Relaxed structures from a DFT study of these cases:
- the reaction Mo(C6H6)2 → Mo(C6H6)* + C6H6 on amorphous SiO2 with 4.1 OH per nm²
- the reaction O-H* + Mo(C6H6)2 → O-Mo(C6H6)(C6H6·H)* on amorphous SiO2 with 4.1 OH per nm²
- Mo(C6H6)2 adsorbed on amorphous SiO2 with 4.1 OH per nm²

They can include metastable forms and reference structures, such as a clean host or a free molecule. Learned potentials proposed many of the starting structures, and made any amorphous part.

A slab (C6H18MoO60Si29), relaxed in r2SCAN+rVV10 with the first 34 atoms held:
114
Lattice="12.0481 0 0 -0.1842 12.0409 0 0 0 30" pbc="T T F"
H 6.495 8.504 6
H 1.397 2.37 6.221
H 5.891 4.253 6.189
H 11.44 11.547 6.236
O 0.269 11.59 6.618
O 0.771 2.226 6.933
O 8.161 3.645 7.092
H 10.634 4.226 7.212
Si 6.606 3.958 7.436
Si 6.571 8.685 7.449
Si 0.771 0.764 7.654
O 7.192 10.182 7.744
H 2.94 4.14 7.884
Si 9.444 3.98 8.027
O 5.941 2.668 8.148
O 7.549 7.546 8.092
O 5.076 8.57 8.086
O 2.237 0.405 8.21
O 6.488 5.182 8.481
O 9.145 0.083 8.704
O 11.695 0.874 8.784
O 9.067 5.368 8.81
O 3.884 10.753 8.875
O 9.703 2.679 8.951
Si 7.654 6.183 8.968
Si 7.948 10.878 9
Si 3.326 0.06 9.346
Si 10.2 1.178 9.301
Si 4.285 9.267 9.312
O 8.806 9.659 9.647
O 2.968 8.441 9.835
O 6.863 11.426 10.101
O 5.329 9.28 10.562
O 2.308 11.819 10.685
Si 3.01 4.293 9.323
O 2.996 5.887 9.459
O 4.469 1.167 9.661
Si 5.359 2.52 9.667
O 4.381 3.753 9.985
O 1.804 3.561 10.12
O 7.336 6.409 10.543
Si 2.839 7.019 10.568
O 6.517 2.638 10.811
O 10.358 1.105 10.902
Si 9.176 9.482 11.227
O 1.391 6.796 11.264
O 11.734 3.298 11.529
O 10.657 10.006 11.544
Si 1.305 3.302 11.642
O 4.123 7.026 11.574
O 9.039 3.21 11.726
O 8.991 7.969 11.731
Si 7.095 11.509 11.707
Si 10.447 2.4 11.878
Si 4.952 8.397 11.907
O 7.97 0.881 12.014
Si 7.615 2.454 11.99
Si 7.651 7.081 11.975
Si 2.001 0.27 12.139
O 8.157 10.374 12.108
O 1.934 1.901 12.192
O 0.328 11.764 12.365
O 6.397 7.993 12.479
O 1.728 4.568 12.589
Si 1.173 6.099 12.721
O 5.843 11.383 12.728
Si 11.438 10.557 12.841
O 3.972 9.255 12.857
O 7.927 6.075 13.206
O 11.71 6.092 13.315
O 2.736 11.6 13.272
O 10.695 1.882 13.385
O 0.205 9.288 13.409
O 7.186 2.79 13.515
O 1.962 7.144 13.698
Si 3.349 10.257 13.964
O 10.446 11.248 13.96
Si 10.306 0.736 14.437
Si 1.154 8.393 14.387
Si 5.905 11.369 14.383
H 3.219 2.342 14.456
O 8.737 0.861 14.759
Si 8.159 6.545 14.761
H 8.004 10.812 14.812
O 6.203 0.824 14.948
Si 7.429 1.874 14.86
Si 11.265 6.394 14.877
O 9.736 6.863 14.902
O 2.272 9.453 14.886
O 7.128 10.416 14.889
O 4.546 10.717 14.932
H 7.252 8.692 15.009
H 2.94 4.732 15.158
O 7.246 7.753 15.267
C 2.812 2.573 15.434
O 0.15 7.644 15.425
O 11.228 1.133 15.739
C 2.663 3.932 15.837
O 11.43 5.059 15.774
O 7.721 5.332 15.769
H 2.495 0.49 15.981
Mo 0.726 2.891 16.007
H 7.697 3.729 16.028
O 7.567 2.766 16.164
H 11.553 0.45 16.332
C 2.415 1.522 16.309
H 0.258 4.896 16.276
H 7.07 5.633 16.412
C 2.078 4.239 17.1
H 1.974 5.275 17.415
C 1.812 1.821 17.561
C 1.629 3.182 17.955
H 1.458 1.02 18.205
H 1.132 3.416 18.89

A slab (H12O60Si29), relaxed in r2SCAN+rVV10 with the first 34 atoms held:
101
Lattice="12.0481 0 0 -0.1842 12.0409 0 0 0 30" pbc="T T F"
H 6.495 8.504 6
H 1.397 2.37 6.221
H 5.891 4.253 6.189
H 11.44 11.547 6.236
O 0.269 11.59 6.618
O 0.771 2.226 6.933
O 8.161 3.645 7.092
H 10.634 4.226 7.212
Si 6.606 3.958 7.436
Si 6.571 8.685 7.449
Si 0.771 0.764 7.654
O 7.192 10.182 7.744
H 2.94 4.14 7.884
Si 9.444 3.98 8.027
O 5.941 2.668 8.148
O 7.549 7.546 8.092
O 5.076 8.57 8.086
O 2.237 0.405 8.21
O 6.488 5.182 8.481
O 9.145 0.083 8.704
O 11.695 0.874 8.784
O 9.067 5.368 8.81
O 3.884 10.753 8.875
O 9.703 2.679 8.951
Si 7.654 6.183 8.968
Si 7.948 10.878 9
Si 3.326 0.06 9.346
Si 10.2 1.178 9.301
Si 4.285 9.267 9.312
O 8.806 9.659 9.647
O 2.968 8.441 9.835
O 6.863 11.426 10.101
O 5.329 9.28 10.562
O 2.308 11.819 10.685
Si 3.011 4.296 9.328
O 3.001 5.891 9.463
O 4.47 1.167 9.662
Si 5.363 2.52 9.669
O 4.383 3.753 9.985
O 1.808 3.578 10.145
O 7.34 6.415 10.544
Si 2.843 7.021 10.575
O 6.524 2.644 10.812
O 10.358 1.095 10.901
Si 9.189 9.482 11.219
O 1.401 6.788 11.284
O 10.679 10 11.492
O 11.742 3.273 11.556
O 4.127 7.031 11.58
O 9.056 3.197 11.744
Si 1.31 3.305 11.666
O 9.001 7.972 11.735
Si 7.105 11.505 11.705
Si 10.456 2.369 11.903
Si 4.957 8.402 11.91
O 7.974 0.878 12.002
Si 7.625 2.45 11.989
Si 7.658 7.088 11.974
Si 2.008 0.282 12.137
O 8.172 10.373 12.104
O 1.961 1.913 12.219
O 0.325 11.796 12.345
O 6.403 7.998 12.482
O 1.713 4.566 12.631
Si 1.172 6.104 12.745
O 5.857 11.379 12.731
Si 11.454 10.561 12.79
O 3.978 9.262 12.86
O 7.936 6.08 13.204
O 11.703 6.11 13.334
O 0.275 9.309 13.315
O 2.739 11.608 13.27
O 10.694 1.838 13.404
O 7.197 2.769 13.52
O 1.954 7.148 13.728
O 10.428 11.195 13.897
Si 3.354 10.269 13.963
Si 10.322 0.671 14.449
Si 1.158 8.432 14.363
Si 5.916 11.358 14.384
O 8.735 0.796 14.734
Si 7.461 1.836 14.849
Si 8.152 6.522 14.766
H 8.011 10.765 14.758
Si 11.297 6.445 14.901
O 2.277 9.474 14.888
O 7.131 10.392 14.887
O 4.552 10.72 14.935
O 6.212 0.812 14.96
O 9.733 6.775 14.959
H 7.255 8.679 15.015
O 7.264 7.743 15.283
O 0.096 7.765 15.391
O 7.661 5.303 15.747
O 11.226 0.992 15.751
H 11.367 4.361 15.78
O 11.732 5.242 15.885
H 7.69 3.703 16.008
O 7.64 2.733 16.151
H 7.021 5.62 16.393
H 11.2 0.407 16.509

A slab (C12H24MoO60Si29), relaxed in r2SCAN+rVV10 with the first 34 atoms held:
126
Lattice="12.0481 0 0 -0.1842 12.0409 0 0 0 30" pbc="T T F"
H 6.495 8.504 6
H 1.397 2.37 6.221
H 5.891 4.253 6.189
H 11.44 11.547 6.236
O 0.269 11.59 6.618
O 0.771 2.226 6.933
O 8.161 3.645 7.092
H 10.634 4.226 7.212
Si 6.606 3.958 7.436
Si 6.571 8.685 7.449
Si 0.771 0.764 7.654
O 7.192 10.182 7.744
H 2.94 4.14 7.884
Si 9.444 3.98 8.027
O 5.941 2.668 8.148
O 7.549 7.546 8.092
O 5.076 8.57 8.086
O 2.237 0.405 8.21
O 6.488 5.182 8.481
O 9.145 0.083 8.704
O 11.695 0.874 8.784
O 9.067 5.368 8.81
O 3.884 10.753 8.875
O 9.703 2.679 8.951
Si 7.654 6.183 8.968
Si 7.948 10.878 9
Si 3.326 0.06 9.346
Si 10.2 1.178 9.301
Si 4.285 9.267 9.312
O 8.806 9.659 9.647
O 2.968 8.441 9.835
O 6.863 11.426 10.101
O 5.329 9.28 10.562
O 2.308 11.819 10.685
Si 3.033 4.3 9.331
O 3.042 5.896 9.456
O 4.467 1.163 9.658
Si 5.365 2.507 9.657
O 4.399 3.745 9.996
O 1.827 3.603 10.159
O 7.323 6.416 10.538
Si 2.85 7.019 10.571
O 6.558 2.58 10.755
O 10.373 1.107 10.902
Si 9.185 9.472 11.223
O 1.401 6.771 11.257
O 11.749 3.3 11.534
O 4.126 7.035 11.588
O 10.648 10.036 11.552
O 9.054 3.193 11.718
Si 1.315 3.331 11.674
O 9.005 7.954 11.712
Si 7.107 11.496 11.702
Si 7.64 2.42 11.947
Si 10.469 2.393 11.894
Si 4.966 8.401 11.914
O 8.009 0.848 12.038
Si 7.664 7.072 11.972
Si 2 0.288 12.139
O 8.138 10.333 12.108
O 1.956 1.924 12.216
O 0.32 11.809 12.401
O 6.407 7.981 12.496
O 1.712 4.591 12.648
Si 1.175 6.138 12.744
O 5.852 11.366 12.712
O 3.994 9.272 12.863
Si 11.368 10.643 12.869
O 7.945 6.034 13.17
O 2.764 11.635 13.267
O 10.708 1.9 13.402
O 7.09 2.787 13.408
O 11.726 6.144 13.363
O 0.146 9.392 13.475
O 1.949 7.244 13.667
H 4.693 2.551 13.826
H 5.748 4.778 13.872
O 10.284 11.341 13.893
Si 3.376 10.29 13.958
Si 1.143 8.483 14.384
H 8.014 10.427 14.426
Si 5.957 11.323 14.362
Si 10.251 0.816 14.506
C 4.275 3.318 14.461
C 4.866 4.608 14.476
Si 8.287 6.399 14.743
O 9.728 7.166 14.746
Si 7.292 2.011 14.85
O 7.151 10.327 14.847
O 6.235 0.78 14.914
O 8.743 1.233 14.927
Si 11.219 6.563 14.879
O 2.287 9.511 14.883
O 4.578 10.72 14.936
H 7.118 8.303 15.144
H 2.798 1.996 15.338
C 3.241 2.982 15.347
C 4.443 5.594 15.376
H 4.925 6.559 15.408
O 7.159 7.365 15.383
O 0.184 7.724 15.451
O 8.492 5.069 15.617
O 11.228 0.864 15.799
H 7.823 4.315 15.762
O 11.246 5.288 15.875
O 6.981 3.082 15.971
H 10.343 4.941 16.001
C 2.705 4.03 16.167
C 3.3 5.297 16.192
H 11.149 1.63 16.37
Mo 4.942 3.762 16.655
H 1.858 3.834 16.809
H 2.903 6.053 16.855
H 5.139 1.212 18.241
H 2.92 2.34 18.313
H 7.182 2.621 18.339
H 7.002 5.095 18.318
C 5.06 2.276 18.418
C 3.809 2.945 18.439
H 4.755 6.142 18.44
C 6.214 3.079 18.48
C 6.119 4.492 18.485
C 4.829 5.065 18.517
H 2.751 4.739 18.967
C 3.716 4.27 19.168
H 3.816 4.185 20.261

A slab (C12H24MoO60Si29), relaxed in r2SCAN+rVV10 with the first 34 atoms held:
126
Lattice="12.0481 0 0 -0.1842 12.0409 0 0 0 30" pbc="T T F"
H 6.495 8.504 6
H 1.397 2.37 6.221
H 5.891 4.253 6.189
H 11.44 11.547 6.236
O 0.269 11.59 6.618
O 0.771 2.226 6.933
O 8.161 3.645 7.092
H 10.634 4.226 7.212
Si 6.606 3.958 7.436
Si 6.571 8.685 7.449
Si 0.771 0.764 7.654
O 7.192 10.182 7.744
H 2.94 4.14 7.884
Si 9.444 3.98 8.027
O 5.941 2.668 8.148
O 7.549 7.546 8.092
O 5.076 8.57 8.086
O 2.237 0.405 8.21
O 6.488 5.182 8.481
O 9.145 0.083 8.704
O 11.695 0.874 8.784
O 9.067 5.368 8.81
O 3.884 10.753 8.875
O 9.703 2.679 8.951
Si 7.654 6.183 8.968
Si 7.948 10.878 9
Si 3.326 0.06 9.346
Si 10.2 1.178 9.301
Si 4.285 9.267 9.312
O 8.806 9.659 9.647
O 2.968 8.441 9.835
O 6.863 11.426 10.101
O 5.329 9.28 10.562
O 2.308 11.819 10.685
Si 3.029 4.301 9.326
O 3.054 5.898 9.436
O 4.471 1.161 9.657
Si 5.362 2.509 9.661
O 4.393 3.745 9.992
O 1.816 3.614 10.149
O 7.327 6.422 10.537
Si 2.857 7.013 10.556
O 6.542 2.595 10.778
O 10.352 1.104 10.905
O 1.401 6.762 11.225
Si 9.188 9.478 11.221
O 11.736 3.295 11.52
O 10.652 10.042 11.537
O 4.13 7.027 11.576
O 9.039 3.191 11.733
Si 1.306 3.329 11.664
O 9.004 7.963 11.723
Si 7.097 11.492 11.702
Si 10.458 2.393 11.894
Si 4.96 8.396 11.911
Si 7.62 2.431 11.974
Si 7.663 7.076 11.97
Si 2.001 0.292 12.139
O 7.969 0.854 12.063
O 8.148 10.345 12.107
O 1.944 1.923 12.195
O 0.321 11.811 12.401
O 6.404 7.976 12.501
O 1.687 4.591 12.635
Si 1.176 6.14 12.714
O 5.843 11.319 12.706
O 3.975 9.257 12.853
Si 11.363 10.649 12.858
O 7.965 6.027 13.157
O 11.716 6.15 13.326
O 2.764 11.628 13.259
O 10.706 1.91 13.405
O 7.108 2.797 13.459
O 0.119 9.39 13.475
O 1.928 7.264 13.629
H 4.65 2.498 13.821
H 5.309 4.898 13.775
Si 3.364 10.28 13.95
O 10.276 11.34 13.883
C 4.52 4.566 14.441
Si 1.133 8.488 14.367
H 7.98 10.331 14.353
Si 5.948 11.262 14.356
Si 10.265 0.82 14.501
C 4.122 3.204 14.452
Si 8.287 6.348 14.73
Si 7.288 1.927 14.836
Si 11.246 6.551 14.847
O 9.735 7.093 14.805
O 7.143 10.264 14.83
O 6.231 0.72 14.902
O 8.742 1.182 14.926
O 2.266 9.517 14.874
O 4.569 10.678 14.935
H 7.034 8.174 15.183
C 3.904 5.488 15.336
H 4.182 6.535 15.327
H 2.916 1.648 15.394
C 3.187 2.697 15.39
O 7.149 7.244 15.423
O 0.178 7.721 15.437
O 8.448 4.945 15.55
O 11.268 1.022 15.755
O 11.235 5.233 15.807
H -0.007 4.708 15.885
H 9.359 4.781 15.85
O 6.913 2.894 16.077
H 7.421 3.737 16.075
C 2.832 5.024 16.16
C 2.529 3.634 16.251
H 11.185 0.454 16.522
Mo 4.69 3.853 16.568
H 2.393 5.707 16.885
H 1.801 3.281 16.977
H 6.523 6.053 17.793
C 6.105 5.118 18.148
C 4.722 5.089 18.473
H 4.119 5.989 18.499
C 6.987 4.114 18.68
C 5.044 2.72 18.782
C 4.17 3.833 18.802
H 8.048 4.315 18.77
H 4.617 1.733 18.915
C 6.453 2.902 18.988
H 3.123 3.736 19.066
H 7.06 2.072 19.33
